Relaxed structures from a DFT study of Al(C2H5)2(acac) adsorbed on Al-terminated RuAl(100)

They can include metastable forms and reference structures, such as a clean host or a free molecule. Learned potentials proposed many of the starting structures, and made any amorphous part.

A slab (Al73C9H17O2Ru54), relaxed in rev-vdW-DF2 with the first 72 atoms held:
155
Lattice="12.6974 0 0 0 12.6974 0 0 0 30" pbc="T T F"
Al 0 0 6
Al 4.233 0 6
Al 8.465 0 6
Al 2.116 2.116 6
Al 6.349 2.116 6
Al 10.581 2.116 6
Al 0 4.233 6
Al 4.233 4.233 6
Al 8.465 4.233 6
Al 2.116 6.349 6
Al 6.349 6.349 6
Al 10.581 6.349 6
Al 0 8.465 6
Al 4.233 8.465 6
Al 8.465 8.465 6
Al 2.116 10.581 6
Al 6.349 10.581 6
Al 10.581 10.581 6
Ru 2.116 0 7.496
Ru 6.349 0 7.496
Ru 10.581 0 7.496
Ru 0 2.116 7.496
Ru 4.233 2.116 7.496
Ru 8.465 2.116 7.496
Ru 2.116 4.233 7.496
Ru 6.349 4.233 7.496
Ru 10.581 4.233 7.496
Ru 0 6.349 7.496
Ru 4.233 6.349 7.496
Ru 8.465 6.349 7.496
Ru 2.116 8.465 7.496
Ru 6.349 8.465 7.496
Ru 10.581 8.465 7.496
Ru 0 10.581 7.496
Ru 4.233 10.581 7.496
Ru 8.465 10.581 7.496
Al 0 0 8.993
Al 4.233 0 8.993
Al 8.465 0 8.993
Al 2.116 2.116 8.993
Al 6.349 2.116 8.993
Al 10.581 2.116 8.993
Al 0 4.233 8.993
Al 4.233 4.233 8.993
Al 8.465 4.233 8.993
Al 2.116 6.349 8.993
Al 6.349 6.349 8.993
Al 10.581 6.349 8.993
Al 0 8.465 8.993
Al 4.233 8.465 8.993
Al 8.465 8.465 8.993
Al 2.116 10.581 8.993
Al 6.349 10.581 8.993
Al 10.581 10.581 8.993
Ru 2.116 0 10.489
Ru 6.349 0 10.489
Ru 10.581 0 10.489
Ru 0 2.116 10.489
Ru 4.233 2.116 10.489
Ru 8.465 2.116 10.489
Ru 2.116 4.233 10.489
Ru 6.349 4.233 10.489
Ru 10.581 4.233 10.489
Ru 0 6.349 10.489
Ru 4.233 6.349 10.489
Ru 8.465 6.349 10.489
Ru 2.116 8.465 10.489
Ru 6.349 8.465 10.489
Ru 10.581 8.465 10.489
Ru 0 10.581 10.489
Ru 4.233 10.581 10.489
Ru 8.465 10.581 10.489
Al 4.254 0.004 11.96
Al 8.462 0.001 11.967
Al 2.118 2.14 11.961
Al 6.337 2.11 11.965
Al 10.581 2.113 11.958
Al 0.003 4.234 11.957
Al 4.227 4.219 11.963
Al 8.464 4.231 11.952
Al 6.349 6.347 11.951
Al 2.116 6.351 11.967
Al 10.581 6.351 11.952
Al 0.006 8.47 11.961
Al 4.227 8.458 11.953
Al 8.468 8.464 11.952
Al 2.109 10.571 11.968
Al 6.355 10.586 11.955
Al 10.588 10.586 11.962
Al 12.684 12.694 11.96
Ru 2.132 0.021 13.437
Ru 10.593 0.002 13.55
Ru 0.018 2.112 13.528
Ru 8.456 2.117 13.535
Ru 6.348 4.229 13.517
Ru 10.576 4.238 13.52
Ru 4.234 6.345 13.525
Ru 8.466 6.348 13.534
Ru 12.695 6.355 13.527
Ru 6.355 8.459 13.521
Ru 10.584 8.466 13.526
Ru 0.024 10.595 13.549
Ru 4.225 10.585 13.491
Ru 8.469 10.578 13.53
Ru 4.198 2.077 13.569
Ru 2.112 4.216 13.554
Ru 2.119 8.489 13.56
Ru 6.326 12.696 13.56
Al 0.065 0.011 14.816
Al 6.322 2.121 14.781
Al 10.59 2.122 14.756
Al 4.23 4.211 14.759
Al 8.457 4.23 14.779
Al 12.692 4.228 14.767
Al 6.345 6.339 14.775
Al 2.118 6.351 14.77
Al 10.584 6.35 14.778
Al 0.005 8.482 14.782
Al 4.238 8.482 14.759
Al 8.467 8.466 14.777
Al 6.329 10.577 14.762
Al 10.602 10.585 14.777
Al 8.457 12.696 14.776
Al 2.1 2.083 14.938
Al 2.145 10.658 14.908
Al 4.183 12.632 14.919
O 1.999 1.709 16.846
O 3.708 12.36 16.759
H 5.817 1.688 16.863
C 2.553 11.428 16.883
C 0.991 0.754 17.15
H 12.1 2.21 17.242
C 1.319 12.118 17.248
H 5.071 3.244 17.28
H 3.808 9.752 17.431
H 0.529 11.469 17.642
C 5.232 2.217 17.656
Al 3.538 1.164 17.827
C 12.482 1.349 17.815
C 2.947 10.309 17.836
H 11.676 0.609 17.919
H 2.116 9.597 17.966
H 7.069 2.765 18.742
H 0.055 1.717 18.82
H 3.233 10.697 18.83
C 6.107 2.255 18.919
H 6.336 1.24 19.281
C 2.992 0.898 19.713
H 5.604 2.783 19.741
H 2.154 0.188 19.817
H 1.774 2.723 19.923
H 3.835 0.429 20.255
C 2.627 2.224 20.411
H 3.461 2.944 20.386
H 2.356 2.086 21.471

A slab (Al73C9H17O2Ru54), relaxed in rev-vdW-DF2 with the first 72 atoms held:
155
Lattice="12.6974 0 0 0 12.6974 0 0 0 30" pbc="T T F"
Al 0 0 6
Al 4.233 0 6
Al 8.465 0 6
Al 2.116 2.116 6
Al 6.349 2.116 6
Al 10.581 2.116 6
Al 0 4.233 6
Al 4.233 4.233 6
Al 8.465 4.233 6
Al 2.116 6.349 6
Al 6.349 6.349 6
Al 10.581 6.349 6
Al 0 8.465 6
Al 4.233 8.465 6
Al 8.465 8.465 6
Al 2.116 10.581 6
Al 6.349 10.581 6
Al 10.581 10.581 6
Ru 2.116 0 7.496
Ru 6.349 0 7.496
Ru 10.581 0 7.496
Ru 0 2.116 7.496
Ru 4.233 2.116 7.496
Ru 8.465 2.116 7.496
Ru 2.116 4.233 7.496
Ru 6.349 4.233 7.496
Ru 10.581 4.233 7.496
Ru 0 6.349 7.496
Ru 4.233 6.349 7.496
Ru 8.465 6.349 7.496
Ru 2.116 8.465 7.496
Ru 6.349 8.465 7.496
Ru 10.581 8.465 7.496
Ru 0 10.581 7.496
Ru 4.233 10.581 7.496
Ru 8.465 10.581 7.496
Al 0 0 8.993
Al 4.233 0 8.993
Al 8.465 0 8.993
Al 2.116 2.116 8.993
Al 6.349 2.116 8.993
Al 10.581 2.116 8.993
Al 0 4.233 8.993
Al 4.233 4.233 8.993
Al 8.465 4.233 8.993
Al 2.116 6.349 8.993
Al 6.349 6.349 8.993
Al 10.581 6.349 8.993
Al 0 8.465 8.993
Al 4.233 8.465 8.993
Al 8.465 8.465 8.993
Al 2.116 10.581 8.993
Al 6.349 10.581 8.993
Al 10.581 10.581 8.993
Ru 2.116 0 10.489
Ru 6.349 0 10.489
Ru 10.581 0 10.489
Ru 0 2.116 10.489
Ru 4.233 2.116 10.489
Ru 8.465 2.116 10.489
Ru 2.116 4.233 10.489
Ru 6.349 4.233 10.489
Ru 10.581 4.233 10.489
Ru 0 6.349 10.489
Ru 4.233 6.349 10.489
Ru 8.465 6.349 10.489
Ru 2.116 8.465 10.489
Ru 6.349 8.465 10.489
Ru 10.581 8.465 10.489
Ru 0 10.581 10.489
Ru 4.233 10.581 10.489
Ru 8.465 10.581 10.489
Al 8.465 0 11.966
Al 12.687 0.007 11.967
Al 2.113 2.129 11.961
Al 6.351 2.112 11.957
Al 10.587 2.111 11.961
Al 0.005 4.226 11.962
Al 4.229 4.233 11.956
Al 8.467 4.233 11.952
Al 10.581 6.345 11.952
Al 2.116 6.351 11.966
Al 6.348 6.35 11.952
Al 0.005 8.458 11.955
Al 4.226 8.479 11.965
Al 8.462 8.464 11.951
Al 2.122 10.559 11.962
Al 6.335 10.587 11.965
Al 10.575 10.586 11.953
Al 4.257 12.694 11.962
Ru 2.137 12.681 13.437
Ru 0.015 2.094 13.548
Ru 4.228 2.1 13.521
Ru 8.47 2.119 13.526
Ru 6.354 4.238 13.522
Ru 10.583 4.23 13.525
Ru 8.464 6.348 13.534
Ru 12.695 6.345 13.531
Ru 4.233 6.356 13.528
Ru 6.345 8.467 13.521
Ru 10.575 8.459 13.517
Ru 0.005 10.588 13.493
Ru 8.46 10.58 13.524
Ru 6.33 0.004 13.558
Ru 2.118 4.219 13.552
Ru 2.113 8.488 13.562
Ru 4.195 10.619 13.578
Ru 10.605 12.695 13.554
Al 2.13 2.05 14.826
Al 6.343 2.12 14.767
Al 10.599 2.111 14.779
Al 0.003 4.212 14.777
Al 4.238 4.223 14.755
Al 8.467 4.23 14.778
Al 10.582 6.347 14.777
Al 2.116 6.355 14.775
Al 6.345 6.357 14.778
Al 4.231 8.487 14.773
Al 8.458 8.47 14.773
Al 12.69 8.484 14.763
Al 6.33 10.582 14.766
Al 10.594 10.575 14.757
Al 8.468 12.695 14.768
Al 4.194 0.027 14.942
Al 2.056 10.63 14.928
Al 0.075 12.669 14.894
O 3.793 0.17 16.842
O 1.783 11.109 16.765
C 0.835 12.249 16.885
H 4.338 9.125 17.011
C 2.812 1.176 17.102
H 6.318 10.857 17.088
C 1.488 0.799 17.236
H 4.244 2.783 17.254
H 11.857 10.973 17.381
H 0.818 1.575 17.622
C 3.381 2.375 17.805
C 12.392 11.84 17.804
H 2.629 3.169 17.919
H 6.678 9.302 17.881
C 4.522 9.824 17.855
C 6.011 10.18 17.917
Al 3.255 11.36 17.861
H 11.667 12.662 17.913
H 3.739 2.082 18.808
H 4.264 9.228 18.753
H 6.252 10.745 18.832
H 0.056 11.556 18.807
C 2.823 11.905 19.72
H 2.199 0.117 19.773
H 4.736 0.182 20.218
H 2.196 11.104 20.157
C 4.071 12.09 20.606
H 4.671 11.168 20.659
H 3.818 12.365 21.643

A slab (Al73C9H17O2Ru54), relaxed in rev-vdW-DF2 with the first 72 atoms held:
155
Lattice="12.6974 0 0 0 12.6974 0 0 0 30" pbc="T T F"
Al 0 0 6
Al 4.233 0 6
Al 8.465 0 6
Al 2.116 2.116 6
Al 6.349 2.116 6
Al 10.581 2.116 6
Al 0 4.233 6
Al 4.233 4.233 6
Al 8.465 4.233 6
Al 2.116 6.349 6
Al 6.349 6.349 6
Al 10.581 6.349 6
Al 0 8.465 6
Al 4.233 8.465 6
Al 8.465 8.465 6
Al 2.116 10.581 6
Al 6.349 10.581 6
Al 10.581 10.581 6
Ru 2.116 0 7.496
Ru 6.349 0 7.496
Ru 10.581 0 7.496
Ru 0 2.116 7.496
Ru 4.233 2.116 7.496
Ru 8.465 2.116 7.496
Ru 2.116 4.233 7.496
Ru 6.349 4.233 7.496
Ru 10.581 4.233 7.496
Ru 0 6.349 7.496
Ru 4.233 6.349 7.496
Ru 8.465 6.349 7.496
Ru 2.116 8.465 7.496
Ru 6.349 8.465 7.496
Ru 10.581 8.465 7.496
Ru 0 10.581 7.496
Ru 4.233 10.581 7.496
Ru 8.465 10.581 7.496
Al 0 0 8.993
Al 4.233 0 8.993
Al 8.465 0 8.993
Al 2.116 2.116 8.993
Al 6.349 2.116 8.993
Al 10.581 2.116 8.993
Al 0 4.233 8.993
Al 4.233 4.233 8.993
Al 8.465 4.233 8.993
Al 2.116 6.349 8.993
Al 6.349 6.349 8.993
Al 10.581 6.349 8.993
Al 0 8.465 8.993
Al 4.233 8.465 8.993
Al 8.465 8.465 8.993
Al 2.116 10.581 8.993
Al 6.349 10.581 8.993
Al 10.581 10.581 8.993
Ru 2.116 0 10.489
Ru 6.349 0 10.489
Ru 10.581 0 10.489
Ru 0 2.116 10.489
Ru 4.233 2.116 10.489
Ru 8.465 2.116 10.489
Ru 2.116 4.233 10.489
Ru 6.349 4.233 10.489
Ru 10.581 4.233 10.489
Ru 0 6.349 10.489
Ru 4.233 6.349 10.489
Ru 8.465 6.349 10.489
Ru 2.116 8.465 10.489
Ru 6.349 8.465 10.489
Ru 10.581 8.465 10.489
Ru 0 10.581 10.489
Ru 4.233 10.581 10.489
Ru 8.465 10.581 10.489
Al 4.232 0.004 11.952
Al 2.119 2.116 11.952
Al 6.354 2.123 11.962
Al 10.577 2.116 11.957
Al 0.002 4.236 11.957
Al 4.238 4.238 11.961
Al 8.462 4.219 11.961
Al 2.117 6.349 11.966
Al 6.339 6.342 11.967
Al 10.605 6.352 11.962
Al 4.226 8.46 11.953
Al 8.47 8.487 11.962
Al 12.683 8.459 11.964
Al 2.113 10.582 11.95
Al 6.354 10.588 11.955
Al 10.575 10.568 11.965
Al 0 12.696 11.952
Al 8.464 12.695 11.966
Ru 8.486 6.366 13.437
Ru 2.115 0.001 13.534
Ru 6.346 0.004 13.531
Ru 0.005 2.111 13.522
Ru 4.234 2.119 13.525
Ru 2.122 4.23 13.526
Ru 10.577 4.249 13.522
Ru 6.364 4.255 13.548
Ru 2.112 8.466 13.523
Ru 6.354 8.459 13.493
Ru 4.227 10.587 13.517
Ru 12.694 10.579 13.521
Ru 10.582 12.691 13.528
Ru 8.467 2.13 13.552
Ru 12.679 6.345 13.558
Ru 4.257 6.351 13.555
Ru 10.544 8.428 13.577
Ru 8.462 10.559 13.562
Al 4.234 0.002 14.777
Al 2.119 2.119 14.778
Al 6.352 2.137 14.777
Al 10.587 2.126 14.755
Al 4.25 4.238 14.779
Al 12.692 4.229 14.767
Al 8.479 4.299 14.825
Al 2.119 6.351 14.768
Al 4.246 8.471 14.757
Al 12.679 8.464 14.765
Al 2.11 10.576 14.773
Al 6.341 10.562 14.762
Al 10.58 10.559 14.772
Al 8.465 12.691 14.775
Al 12.694 12.689 14.778
Al 10.544 6.323 14.942
Al 6.424 6.378 14.896
Al 8.405 8.417 14.927
O 10.146 6.185 16.844
O 8.133 7.939 16.763
C 7.186 6.798 16.885
H 10.688 9.931 17.005
C 9.168 5.18 17.109
H 12.669 8.197 17.086
C 7.843 5.552 17.239
H 10.602 3.574 17.256
H 5.512 8.074 17.384
H 7.174 4.775 17.626
C 9.74 3.982 17.81
C 6.048 7.207 17.806
C 10.873 9.231 17.849
H 8.989 3.187 17.928
H 5.323 6.385 17.918
Al 9.606 7.695 17.859
C 12.361 8.876 17.913
H 0.331 9.754 17.874
H 10.614 9.829 18.746
H 10.102 4.277 18.811
H 6.412 7.491 18.809
H 12.602 8.313 18.829
C 9.178 7.157 19.72
H 8.566 6.24 19.778
H 11.104 6.214 20.226
H 8.539 7.952 20.151
C 10.427 6.996 20.609
H 11.014 7.927 20.656
H 10.178 6.724 21.648

A slab (Al73C9H17O2Ru54), relaxed in rev-vdW-DF2 with the first 72 atoms held:
155
Lattice="12.6974 0 0 0 12.6974 0 0 0 30" pbc="T T F"
Al 0 0 6
Al 4.233 0 6
Al 8.465 0 6
Al 2.116 2.116 6
Al 6.349 2.116 6
Al 10.581 2.116 6
Al 0 4.233 6
Al 4.233 4.233 6
Al 8.465 4.233 6
Al 2.116 6.349 6
Al 6.349 6.349 6
Al 10.581 6.349 6
Al 0 8.465 6
Al 4.233 8.465 6
Al 8.465 8.465 6
Al 2.116 10.581 6
Al 6.349 10.581 6
Al 10.581 10.581 6
Ru 2.116 0 7.496
Ru 6.349 0 7.496
Ru 10.581 0 7.496
Ru 0 2.116 7.496
Ru 4.233 2.116 7.496
Ru 8.465 2.116 7.496
Ru 2.116 4.233 7.496
Ru 6.349 4.233 7.496
Ru 10.581 4.233 7.496
Ru 0 6.349 7.496
Ru 4.233 6.349 7.496
Ru 8.465 6.349 7.496
Ru 2.116 8.465 7.496
Ru 6.349 8.465 7.496
Ru 10.581 8.465 7.496
Ru 0 10.581 7.496
Ru 4.233 10.581 7.496
Ru 8.465 10.581 7.496
Al 0 0 8.993
Al 4.233 0 8.993
Al 8.465 0 8.993
Al 2.116 2.116 8.993
Al 6.349 2.116 8.993
Al 10.581 2.116 8.993
Al 0 4.233 8.993
Al 4.233 4.233 8.993
Al 8.465 4.233 8.993
Al 2.116 6.349 8.993
Al 6.349 6.349 8.993
Al 10.581 6.349 8.993
Al 0 8.465 8.993
Al 4.233 8.465 8.993
Al 8.465 8.465 8.993
Al 2.116 10.581 8.993
Al 6.349 10.581 8.993
Al 10.581 10.581 8.993
Ru 2.116 0 10.489
Ru 6.349 0 10.489
Ru 10.581 0 10.489
Ru 0 2.116 10.489
Ru 4.233 2.116 10.489
Ru 8.465 2.116 10.489
Ru 2.116 4.233 10.489
Ru 6.349 4.233 10.489
Ru 10.581 4.233 10.489
Ru 0 6.349 10.489
Ru 4.233 6.349 10.489
Ru 8.465 6.349 10.489
Ru 2.116 8.465 10.489
Ru 6.349 8.465 10.489
Ru 10.581 8.465 10.489
Ru 0 10.581 10.489
Ru 4.233 10.581 10.489
Ru 8.465 10.581 10.489
Al 0.001 0.003 11.967
Al 4.231 0.001 11.952
Al 2.11 2.128 11.965
Al 6.347 2.116 11.951
Al 10.586 2.11 11.955
Al 0.004 4.211 11.96
Al 4.219 4.238 11.963
Al 8.458 4.238 11.953
Al 2.14 6.347 11.961
Al 6.351 6.349 11.967
Al 10.571 6.356 11.968
Al 4.234 8.462 11.957
Al 8.47 8.459 11.961
Al 12.694 8.478 11.96
Al 2.113 10.582 11.958
Al 6.351 10.582 11.952
Al 10.586 10.574 11.962
Al 8.464 12.694 11.952
Ru 0.021 6.333 13.437
Ru 2.117 0.009 13.535
Ru 6.348 -0.001 13.534
Ru 4.229 2.118 13.517
Ru 8.459 2.11 13.521
Ru 6.345 4.231 13.525
Ru 10.585 4.24 13.491
Ru 2.112 8.447 13.527
Ru 10.595 8.441 13.548
Ru 6.354 8.467 13.527
Ru 4.238 10.586 13.52
Ru 8.466 10.579 13.526
Ru 10.578 12.693 13.53
Ru 12.696 2.139 13.561
Ru 2.077 4.268 13.569
Ru 8.489 6.346 13.559
Ru 4.215 6.353 13.555
Ru 0.002 10.569 13.55
Al 4.23 0.008 14.779
Al 12.696 0.008 14.776
Al 2.12 2.143 14.781
Al 6.339 2.12 14.776
Al 10.576 2.136 14.762
Al 4.211 4.234 14.76
Al 8.482 4.226 14.759
Al 6.351 6.347 14.77
Al 0.011 8.399 14.817
Al 4.228 8.47 14.767
Al 8.482 8.46 14.781
Al 2.122 10.572 14.756
Al 6.35 10.579 14.778
Al 10.585 10.561 14.777
Al 8.466 12.695 14.777
Al 12.633 4.282 14.92
Al 10.657 6.32 14.906
Al 2.082 6.367 14.938
O 12.361 4.758 16.76
O 1.703 6.477 16.845
H 1.713 2.659 16.877
C 11.425 5.91 16.883
C 0.743 7.484 17.141
C 12.108 7.146 17.245
H 2.194 9.076 17.239
H 3.258 3.428 17.288
H 9.751 4.649 17.422
H 11.455 7.934 17.636
C 2.233 3.257 17.666
Al 1.163 4.94 17.83
C 10.303 5.512 17.831
C 1.33 8.693 17.807
H 0.587 9.498 17.904
H 9.589 6.34 17.958
H 2.808 1.435 18.765
H 10.688 5.225 18.826
H 1.692 8.427 18.815
C 2.285 2.392 18.935
H 1.274 2.152 19.302
C 0.878 5.488 19.713
H 2.808 2.908 19.753
H 0.155 6.316 19.808
H 2.684 6.732 19.936
H 0.416 4.64 20.252
H 2.923 5.05 20.408
C 2.193 5.874 20.422
H 2.04 6.147 21.479
